Relaxed structures from a DFT study of these cases:
- phenylphosphonic acid adsorbed on bare Cu(111)
- the reaction PhPO3H2 → C6H6O3P* + H* (by O-H scission; PhPO3H2 = phenylphosphonic acid) on bare Cu(111)
- the reaction PhPO3H2 → C6H6O3P* + H* (by C-H scission; PhPO3H2 = phenylphosphonic acid) on bare Cu(111)

They can include metastable forms and reference structures, such as a clean host or a free molecule. Learned potentials proposed many of the starting structures, and made any amorphous part.

A molecule (C6H7O3P), relaxed in r2SCAN+rVV10:
17
C6H7O3P
O 2.493 -1.628 0.092
P 1.983 -0.267 -0.095
O 2.323 0.469 -1.466
O 2.575 0.79 0.96
C 0.207 -0.114 -0.036
C -0.42 1.132 -0.106
C -1.803 1.214 -0.046
C -2.563 0.056 0.086
C -1.942 -1.184 0.158
C -0.557 -1.273 0.097
H 3.263 0.432 -1.678
H 2.791 0.353 1.791
H 0.175 2.032 -0.206
H -2.29 2.18 -0.101
H -3.643 0.123 0.134
H -2.536 -2.084 0.263
H -0.055 -2.231 0.152

A slab (C6Cu64H7O3P), relaxed in r2SCAN+rVV10 with the first 32 atoms held:
81
Lattice="10.07 0 0 -5.035 8.7209 0 0 0 27.5" pbc="T T F"
Cu 0 1.454 6
Cu 2.518 1.454 6
Cu 5.035 1.454 6
Cu 7.552 1.454 6
Cu -1.259 3.634 6
Cu 1.259 3.634 6
Cu 3.776 3.634 6
Cu 6.294 3.634 6
Cu -2.518 5.814 6
Cu 0 5.814 6
Cu 2.518 5.814 6
Cu 5.035 5.814 6
Cu -3.776 7.994 6
Cu -1.259 7.994 6
Cu 1.259 7.994 6
Cu 3.776 7.994 6
Cu 1.259 0.727 8.056
Cu 3.776 0.727 8.056
Cu 6.294 0.727 8.056
Cu 8.811 0.727 8.056
Cu 0 2.907 8.056
Cu 2.518 2.907 8.056
Cu 5.035 2.907 8.056
Cu 7.552 2.907 8.056
Cu -1.259 5.087 8.056
Cu 1.259 5.087 8.056
Cu 3.776 5.087 8.056
Cu 6.294 5.087 8.056
Cu -2.518 7.267 8.056
Cu 0 7.267 8.056
Cu 2.518 7.267 8.056
Cu 5.035 7.267 8.056
Cu 2.51 0.004 10.1
Cu 5.028 0.003 10.097
Cu 7.543 0.021 10.135
Cu 10.061 0.002 10.096
Cu 1.252 2.186 10.107
Cu 3.769 2.187 10.095
Cu 6.3 2.179 10.128
Cu 8.787 2.176 10.123
Cu -0.003 4.368 10.088
Cu 2.51 4.366 10.098
Cu 5.026 4.366 10.09
Cu 7.541 4.367 10.084
Cu -1.268 6.543 10.096
Cu 1.252 6.545 10.097
Cu 3.769 6.543 10.095
Cu 6.286 6.542 10.098
Cu -0.001 1.453 12.115
Cu 2.516 1.456 12.142
Cu 5.008 1.456 12.118
Cu 1.248 3.65 12.133
Cu 3.771 3.645 12.125
Cu -1.265 3.669 12.095
Cu 6.278 3.669 12.121
Cu -2.527 5.818 12.148
Cu -0.012 5.821 12.144
Cu 2.508 5.82 12.135
Cu 5.025 5.819 12.149
Cu -3.783 7.99 12.128
Cu -1.269 7.99 12.133
Cu 1.233 7.98 12.129
Cu 3.777 7.977 12.123
Cu 7.539 1.462 12.271
O 7.47 1.424 14.347
H -2.365 4.166 14.276
H 3.716 1.714 15.126
H -2.796 8.447 15.113
H 9.854 0.008 15.191
C 1.812 0.72 15.174
C 0.431 0.878 15.218
C 2.64 1.84 15.183
C 2.091 3.119 15.243
O 7.802 3.843 15.207
H 2.737 3.989 15.231
C -0.122 2.161 15.284
P 8.175 2.316 15.313
C 0.712 3.283 15.294
H 0.282 4.277 15.33
O 7.811 1.959 16.814
H 6.871 1.776 16.936

A slab (C6Cu64H7O3P), relaxed in r2SCAN+rVV10 with the first 32 atoms held:
81
Lattice="10.07 0 0 -5.035 8.7209 0 0 0 27.5" pbc="T T F"
Cu 0 1.454 6
Cu 2.518 1.454 6
Cu 5.035 1.454 6
Cu 7.552 1.454 6
Cu -1.259 3.634 6
Cu 1.259 3.634 6
Cu 3.776 3.634 6
Cu 6.294 3.634 6
Cu -2.518 5.814 6
Cu 0 5.814 6
Cu 2.518 5.814 6
Cu 5.035 5.814 6
Cu -3.776 7.994 6
Cu -1.259 7.994 6
Cu 1.259 7.994 6
Cu 3.776 7.994 6
Cu 1.259 0.727 8.056
Cu 3.776 0.727 8.056
Cu 6.294 0.727 8.056
Cu 8.811 0.727 8.056
Cu 0 2.907 8.056
Cu 2.518 2.907 8.056
Cu 5.035 2.907 8.056
Cu 7.552 2.907 8.056
Cu -1.259 5.087 8.056
Cu 1.259 5.087 8.056
Cu 3.776 5.087 8.056
Cu 6.294 5.087 8.056
Cu -2.518 7.267 8.056
Cu 0 7.267 8.056
Cu 2.518 7.267 8.056
Cu 5.035 7.267 8.056
Cu 2.506 0.006 10.098
Cu 5.028 0.006 10.105
Cu 7.546 0.003 10.097
Cu -1.266 2.204 10.116
Cu 1.254 2.188 10.082
Cu 3.765 2.185 10.104
Cu 6.283 2.185 10.1
Cu -2.51 4.359 10.133
Cu -0.019 4.355 10.129
Cu 2.508 4.365 10.091
Cu 5.025 4.367 10.095
Cu -1.268 6.544 10.097
Cu 1.253 6.543 10.094
Cu 3.769 6.544 10.097
Cu 6.283 6.546 10.099
Cu 5.026 8.718 10.081
Cu 0.01 1.436 12.083
Cu 7.543 1.45 12.107
Cu 2.498 1.457 12.146
Cu 5.014 1.462 12.142
Cu 1.274 3.629 12.127
Cu 3.763 3.645 12.141
Cu 6.261 3.643 12.12
Cu -2.539 5.844 12.129
Cu -0.003 5.838 12.116
Cu 2.512 5.815 12.132
Cu 5.022 5.822 12.144
Cu -1.278 8.003 12.129
Cu 1.252 7.991 12.137
Cu 3.773 7.996 12.131
Cu -3.791 8.004 12.154
Cu -1.266 3.64 12.263
H 0.513 1.578 14.331
O -1.192 3.731 14.334
H 4.138 1.767 15.132
H -0.664 8.021 15.123
C 5.121 1.314 15.179
O 0.18 1.735 15.249
C 6.253 2.119 15.223
H 6.152 3.199 15.201
H 1.586 6.986 15.194
C 1.483 8.064 15.219
C 0.22 8.647 15.177
C 7.655 0.144 15.274
C 7.525 1.535 15.278
P -1.128 2.611 15.317
H 3.605 8.413 15.298
O -1.127 3.138 16.812
H -0.527 3.882 16.942

A slab (C6Cu64H7O3P), relaxed in r2SCAN+rVV10 with the first 32 atoms held:
81
Lattice="10.07 0 0 -5.035 8.7209 0 0 0 27.5" pbc="T T F"
Cu 0 1.454 6
Cu 2.518 1.454 6
Cu 5.035 1.454 6
Cu 7.552 1.454 6
Cu -1.259 3.634 6
Cu 1.259 3.634 6
Cu 3.776 3.634 6
Cu 6.294 3.634 6
Cu -2.518 5.814 6
Cu 0 5.814 6
Cu 2.518 5.814 6
Cu 5.035 5.814 6
Cu -3.776 7.994 6
Cu -1.259 7.994 6
Cu 1.259 7.994 6
Cu 3.776 7.994 6
Cu 1.259 0.727 8.056
Cu 3.776 0.727 8.056
Cu 6.294 0.727 8.056
Cu 8.811 0.727 8.056
Cu 0 2.907 8.056
Cu 2.518 2.907 8.056
Cu 5.035 2.907 8.056
Cu 7.552 2.907 8.056
Cu -1.259 5.087 8.056
Cu 1.259 5.087 8.056
Cu 3.776 5.087 8.056
Cu 6.294 5.087 8.056
Cu -2.518 7.267 8.056
Cu 0 7.267 8.056
Cu 2.518 7.267 8.056
Cu 5.035 7.267 8.056
Cu 2.507 0.006 10.098
Cu 5.027 0.006 10.097
Cu 7.548 0.018 10.128
Cu 10.062 0 10.083
Cu 1.256 2.188 10.083
Cu 3.767 2.187 10.098
Cu 6.298 2.175 10.133
Cu 8.787 2.174 10.117
Cu -0.006 4.365 10.098
Cu 2.511 4.365 10.097
Cu 5.024 4.366 10.096
Cu 7.542 4.367 10.098
Cu -1.267 6.544 10.104
Cu 1.254 6.544 10.094
Cu 3.769 6.545 10.092
Cu 6.285 6.547 10.104
Cu 0.018 1.451 12.087
Cu 4.996 1.457 12.128
Cu -1.264 3.643 12.107
Cu 1.254 3.636 12.13
Cu 3.762 3.641 12.143
Cu 6.268 3.658 12.121
Cu -2.533 5.825 12.14
Cu -0.002 5.823 12.137
Cu 2.515 5.819 12.13
Cu 5.022 5.82 12.146
Cu -3.789 8.006 12.15
Cu -1.277 8.005 12.13
Cu 1.237 7.984 12.116
Cu 3.79 7.983 12.127
Cu 2.502 1.46 12.152
Cu 7.542 1.455 12.26
H 0.051 0.723 14.314
O 7.461 1.353 14.329
O -0.217 0.965 15.234
H 6.769 4.036 15.225
C -2.283 4.409 15.247
C 0.337 5.361 15.244
H 1.356 5.731 15.217
C -2.042 5.776 15.214
C -0.732 6.252 15.211
H -2.873 6.47 15.172
H -0.547 7.319 15.162
P 8.499 1.769 15.316
H 0.934 3.295 15.307
C -1.208 3.511 15.294
C 0.104 3.991 15.29
O 8.023 1.527 16.808
H 7.6 0.668 16.928

A slab (C6Cu64H7O3P), relaxed in r2SCAN+rVV10 with the first 32 atoms held:
81
Lattice="10.07 0 0 -5.035 8.7209 0 0 0 27.5" pbc="T T F"
Cu 0 1.454 6
Cu 2.518 1.454 6
Cu 5.035 1.454 6
Cu 7.552 1.454 6
Cu -1.259 3.634 6
Cu 1.259 3.634 6
Cu 3.776 3.634 6
Cu 6.294 3.634 6
Cu -2.518 5.814 6
Cu 0 5.814 6
Cu 2.518 5.814 6
Cu 5.035 5.814 6
Cu -3.776 7.994 6
Cu -1.259 7.994 6
Cu 1.259 7.994 6
Cu 3.776 7.994 6
Cu 1.259 0.727 8.056
Cu 3.776 0.727 8.056
Cu 6.294 0.727 8.056
Cu 8.811 0.727 8.056
Cu 0 2.907 8.056
Cu 2.518 2.907 8.056
Cu 5.035 2.907 8.056
Cu 7.552 2.907 8.056
Cu -1.259 5.087 8.056
Cu 1.259 5.087 8.056
Cu 3.776 5.087 8.056
Cu 6.294 5.087 8.056
Cu -2.518 7.267 8.056
Cu 0 7.267 8.056
Cu 2.518 7.267 8.056
Cu 5.035 7.267 8.056
Cu 2.509 0.007 10.105
Cu 7.532 -0.001 10.129
Cu 10.062 0.007 10.094
Cu 1.253 2.187 10.102
Cu 3.767 2.185 10.097
Cu 6.288 2.186 10.097
Cu 8.804 2.186 10.094
Cu -0.008 4.358 10.08
Cu 2.508 4.364 10.094
Cu 5.028 4.364 10.096
Cu 7.546 4.363 10.1
Cu -1.27 6.545 10.086
Cu 3.767 6.543 10.1
Cu 6.285 6.544 10.1
Cu 1.255 6.563 10.12
Cu 0.009 8.718 10.128
Cu -0.011 1.465 12.128
Cu 2.507 1.467 12.139
Cu 5.021 1.483 12.118
Cu 7.554 1.486 12.125
Cu 1.244 3.648 12.144
Cu 3.765 3.643 12.141
Cu 6.285 3.646 12.142
Cu -2.529 5.814 12.133
Cu -0.023 5.794 12.086
Cu 2.516 5.796 12.129
Cu 5.025 5.812 12.136
Cu -3.793 7.996 12.138
Cu -1.277 7.988 12.111
Cu 3.789 7.995 12.118
Cu -1.263 3.643 12.151
Cu 1.254 7.998 12.259
H 0.48 5.433 14.325
O 1.413 8.019 14.327
H 2.271 2.273 15.137
C 1.304 0.35 15.205
C 3.692 0.668 15.221
H 0.304 0.768 15.16
C 2.41 1.2 15.189
H 4.554 1.326 15.187
O 0.452 5.796 15.244
H 5.656 7.032 15.239
H -2.133 6.078 15.323
C -2.273 7.152 15.296
P 0.501 7.37 15.314
C -3.555 7.692 15.252
C -1.163 8.001 15.282
O 0.957 7.649 16.806
H 1.909 7.55 16.927

A slab (C6Cu64H7O3P), relaxed in r2SCAN+rVV10 with the first 32 atoms held:
81
Lattice="10.07 0 0 -5.035 8.7209 0 0 0 27.5" pbc="T T F"
Cu 0 1.454 6
Cu 2.518 1.454 6
Cu 5.035 1.454 6
Cu 7.552 1.454 6
Cu -1.259 3.634 6
Cu 1.259 3.634 6
Cu 3.776 3.634 6
Cu 6.294 3.634 6
Cu -2.518 5.814 6
Cu 0 5.814 6
Cu 2.518 5.814 6
Cu 5.035 5.814 6
Cu -3.776 7.994 6
Cu -1.259 7.994 6
Cu 1.259 7.994 6
Cu 3.776 7.994 6
Cu 1.259 0.727 8.056
Cu 3.776 0.727 8.056
Cu 6.294 0.727 8.056
Cu 8.811 0.727 8.056
Cu 0 2.907 8.056
Cu 2.518 2.907 8.056
Cu 5.035 2.907 8.056
Cu 7.552 2.907 8.056
Cu -1.259 5.087 8.056
Cu 1.259 5.087 8.056
Cu 3.776 5.087 8.056
Cu 6.294 5.087 8.056
Cu -2.518 7.267 8.056
Cu 0 7.267 8.056
Cu 2.518 7.267 8.056
Cu 5.035 7.267 8.056
Cu 2.507 0.001 10.094
Cu 5.028 0.003 10.096
Cu 7.548 0.005 10.091
Cu 10.06 0.003 10.097
Cu 1.25 2.183 10.098
Cu 3.768 2.184 10.103
Cu 6.288 2.184 10.099
Cu 8.803 2.183 10.095
Cu -0.011 4.382 10.129
Cu 2.51 4.363 10.094
Cu 5.028 4.366 10.101
Cu 7.544 4.366 10.096
Cu -1.255 6.535 10.131
Cu 1.234 6.538 10.121
Cu 3.773 6.549 10.084
Cu 6.286 6.545 10.092
Cu 2.508 1.449 12.137
Cu -0.016 1.453 12.127
Cu 5.032 1.459 12.131
Cu 7.544 1.456 12.149
Cu -1.287 3.621 12.121
Cu 1.257 3.629 12.113
Cu 3.773 3.641 12.136
Cu 6.281 3.636 12.138
Cu -2.554 5.815 12.126
Cu 2.535 5.825 12.098
Cu 5.023 5.823 12.143
Cu -3.793 7.994 12.129
Cu -1.275 8.017 12.118
Cu 1.264 8.02 12.122
Cu 3.764 7.997 12.146
Cu -0.009 5.822 12.268
O -0.095 5.874 14.342
H 2.418 6.993 14.278
H 0.734 0.822 15.147
H 3.187 0.482 15.165
C 2.781 1.486 15.217
C 1.401 1.675 15.205
C 0.877 2.962 15.238
H -0.196 3.113 15.204
O 2.179 6.755 15.208
H 4.713 2.432 15.259
C 3.64 2.582 15.27
C 3.123 3.871 15.316
C 1.738 4.064 15.301
H 3.787 4.726 15.347
P 1.021 5.693 15.316
O 0.525 5.85 16.813
H -0.08 6.593 16.928

A slab (C6Cu64H7O3P), relaxed in r2SCAN+rVV10 with the first 32 atoms held:
81
Lattice="10.07 0 0 -5.035 8.7209 0 0 0 27.5" pbc="T T F"
Cu 0 1.454 6
Cu 2.518 1.454 6
Cu 5.035 1.454 6
Cu 7.552 1.454 6
Cu -1.259 3.634 6
Cu 1.259 3.634 6
Cu 3.776 3.634 6
Cu 6.294 3.634 6
Cu -2.518 5.814 6
Cu 0 5.814 6
Cu 2.518 5.814 6
Cu 5.035 5.814 6
Cu -3.776 7.994 6
Cu -1.259 7.994 6
Cu 1.259 7.994 6
Cu 3.776 7.994 6
Cu 1.259 0.727 8.056
Cu 3.776 0.727 8.056
Cu 6.294 0.727 8.056
Cu 8.811 0.727 8.056
Cu 0 2.907 8.056
Cu 2.518 2.907 8.056
Cu 5.035 2.907 8.056
Cu 7.552 2.907 8.056
Cu -1.259 5.087 8.056
Cu 1.259 5.087 8.056
Cu 3.776 5.087 8.056
Cu 6.294 5.087 8.056
Cu -2.518 7.267 8.056
Cu 0 7.267 8.056
Cu 2.518 7.267 8.056
Cu 5.035 7.267 8.056
Cu 5.027 0.005 10.096
Cu 7.54 0.006 10.088
Cu 1.253 2.185 10.097
Cu 3.769 2.187 10.094
Cu 6.284 2.185 10.096
Cu 8.8 2.185 10.105
Cu -0.008 4.366 10.1
Cu 2.512 4.367 10.098
Cu 5.026 4.364 10.09
Cu 7.543 4.366 10.095
Cu -1.266 6.547 10.097
Cu 1.253 6.545 10.096
Cu 3.767 6.542 10.085
Cu -3.786 6.562 10.128
Cu -5.028 8.717 10.124
Cu -2.539 8.717 10.134
Cu -0.012 1.475 12.116
Cu 2.521 1.482 12.124
Cu 5.022 1.46 12.131
Cu 7.531 1.452 12.131
Cu -1.27 3.647 12.14
Cu 1.256 3.649 12.129
Cu 3.767 3.642 12.149
Cu 6.278 3.641 12.123
Cu -2.516 5.808 12.118
Cu -0.002 5.822 12.135
Cu 2.51 5.821 12.149
Cu 5.005 5.802 12.118
Cu -1.243 7.996 12.128
Cu 1.247 7.996 12.141
Cu 3.74 7.988 12.099
Cu -3.788 8 12.267
H 3.945 6.695 14.289
O -3.694 8.007 14.338
H 0.035 4.255 15.137
H -2.442 4.357 15.143
C 0.099 2.111 15.226
H 1.182 2.066 15.204
C 7.381 2.225 15.241
H 6.299 2.271 15.227
C -0.547 3.342 15.188
C -1.939 3.398 15.195
O 4.187 6.937 15.217
H 7.44 0.077 15.318
C 9.418 0.931 15.285
C 8.02 0.991 15.289
P 5.25 8.097 15.312
O -4.3 7.99 16.805
H -3.542 7.398 16.885

A slab (C6Cu64H7O3P), relaxed in r2SCAN+rVV10 with the first 32 atoms held:
81
Lattice="10.07 0 0 -5.035 8.7209 0 0 0 27.5" pbc="T T F"
Cu 0 1.454 6
Cu 2.518 1.454 6
Cu 5.035 1.454 6
Cu 7.552 1.454 6
Cu -1.259 3.634 6
Cu 1.259 3.634 6
Cu 3.776 3.634 6
Cu 6.294 3.634 6
Cu -2.518 5.814 6
Cu 0 5.814 6
Cu 2.518 5.814 6
Cu 5.035 5.814 6
Cu -3.776 7.994 6
Cu -1.259 7.994 6
Cu 1.259 7.994 6
Cu 3.776 7.994 6
Cu 1.259 0.727 8.056
Cu 3.776 0.727 8.056
Cu 6.294 0.727 8.056
Cu 8.811 0.727 8.056
Cu 0 2.907 8.056
Cu 2.518 2.907 8.056
Cu 5.035 2.907 8.056
Cu 7.552 2.907 8.056
Cu -1.259 5.087 8.056
Cu 1.259 5.087 8.056
Cu 3.776 5.087 8.056
Cu 6.294 5.087 8.056
Cu -2.518 7.267 8.056
Cu 0 7.267 8.056
Cu 2.518 7.267 8.056
Cu 5.035 7.267 8.056
Cu 2.508 0.001 10.097
Cu 5.032 0.018 10.105
Cu 7.558 0.008 10.13
Cu 1.237 2.175 10.113
Cu 3.784 2.181 10.1
Cu 6.294 2.18 10.057
Cu 8.807 2.172 10.13
Cu -0.007 4.362 10.088
Cu 2.517 4.361 10.081
Cu 5.038 4.353 10.1
Cu 7.535 4.354 10.105
Cu -1.27 6.547 10.1
Cu 1.254 6.545 10.088
Cu 6.287 6.549 10.098
Cu 3.77 6.561 10.113
Cu 10.049 0.012 10.157
Cu 2.539 1.467 12.101
Cu 3.754 3.646 12.123
Cu -1.256 3.675 12.105
Cu 1.264 3.664 12.114
Cu -2.526 5.803 12.137
Cu -0.009 5.819 12.124
Cu 2.493 5.793 12.114
Cu 5.035 5.787 12.101
Cu -3.762 7.986 12.12
Cu -1.253 8.007 12.137
Cu 1.225 7.971 12.106
Cu 0.011 1.505 12.219
Cu 5.036 1.47 12.177
Cu 7.509 1.479 12.151
Cu 6.28 3.624 12.178
Cu 3.739 7.959 12.215
H 6.284 2.187 13.155
O -0.094 1.543 14.225
O 3.658 8.004 14.214
P 9.724 0.184 14.848
H 2.429 1.074 14.928
H 5.333 6.067 14.946
C -3.814 8.012 14.931
C -3.798 6.611 14.981
C -2.599 8.71 14.973
H -2.588 4.84 15.103
C -2.59 5.923 15.069
C -1.388 6.628 15.114
C -1.392 8.021 15.064
H -0.457 8.569 15.098
H -0.447 6.093 15.179
O 9.257 0.405 16.362
H -0.523 1.26 16.697

A slab (C6Cu64H7O3P), relaxed in r2SCAN+rVV10 with the first 32 atoms held:
81
Lattice="10.07 0 0 -5.035 8.7209 0 0 0 27.5" pbc="T T F"
Cu 0 1.454 6
Cu 2.518 1.454 6
Cu 5.035 1.454 6
Cu 7.552 1.454 6
Cu -1.259 3.634 6
Cu 1.259 3.634 6
Cu 3.776 3.634 6
Cu 6.294 3.634 6
Cu -2.518 5.814 6
Cu 0 5.814 6
Cu 2.518 5.814 6
Cu 5.035 5.814 6
Cu -3.776 7.994 6
Cu -1.259 7.994 6
Cu 1.259 7.994 6
Cu 3.776 7.994 6
Cu 1.259 0.727 8.056
Cu 3.776 0.727 8.056
Cu 6.294 0.727 8.056
Cu 8.811 0.727 8.056
Cu 0 2.907 8.056
Cu 2.518 2.907 8.056
Cu 5.035 2.907 8.056
Cu 7.552 2.907 8.056
Cu -1.259 5.087 8.056
Cu 1.259 5.087 8.056
Cu 3.776 5.087 8.056
Cu 6.294 5.087 8.056
Cu -2.518 7.267 8.056
Cu 0 7.267 8.056
Cu 2.518 7.267 8.056
Cu 5.035 7.267 8.056
Cu 2.505 0.03 10.109
Cu 5.031 0.008 10.121
Cu 7.543 0.011 10.115
Cu 1.252 2.189 10.073
Cu 3.789 2.168 10.135
Cu 6.272 2.172 10.122
Cu 8.784 2.199 10.134
Cu 0.005 4.344 10.13
Cu -2.502 4.359 10.114
Cu 2.509 4.365 10.076
Cu 5.006 4.355 10.1
Cu -1.267 6.545 10.081
Cu 3.773 6.54 10.085
Cu 6.288 6.543 10.091
Cu 1.254 6.565 10.104
Cu 5.03 8.719 10.074
Cu -0.009 1.423 12.073
Cu 6.268 3.683 12.068
Cu -2.536 5.833 12.124
Cu -0.005 5.84 12.086
Cu 2.52 5.83 12.106
Cu 5.027 5.82 12.133
Cu -3.792 7.998 12.144
Cu -1.32 7.978 12.096
Cu 3.804 7.975 12.107
Cu 2.47 1.457 12.194
Cu 7.556 1.459 12.164
Cu 1.285 3.638 12.156
Cu -1.234 3.663 12.244
Cu 3.769 3.653 12.181
Cu 1.27 7.982 12.183
Cu 4.962 1.423 12.283
H 2.517 2.913 13.129
C 5.965 0.874 13.894
H 6.834 2.858 14.12
C 6.96 1.795 14.323
O -0.855 3.743 14.339
H 0.209 7.596 14.37
H 1.046 1.755 14.458
C 1.022 8.308 14.498
C 8.061 1.413 15.111
P -0.737 2.632 15.327
C 2.093 7.939 15.324
O 0.67 1.912 15.351
C 8.166 0.103 15.579
H 2.128 6.934 15.729
H 4.004 8.509 16.138
O -0.888 3.102 16.832
H -0.256 3.787 17.082
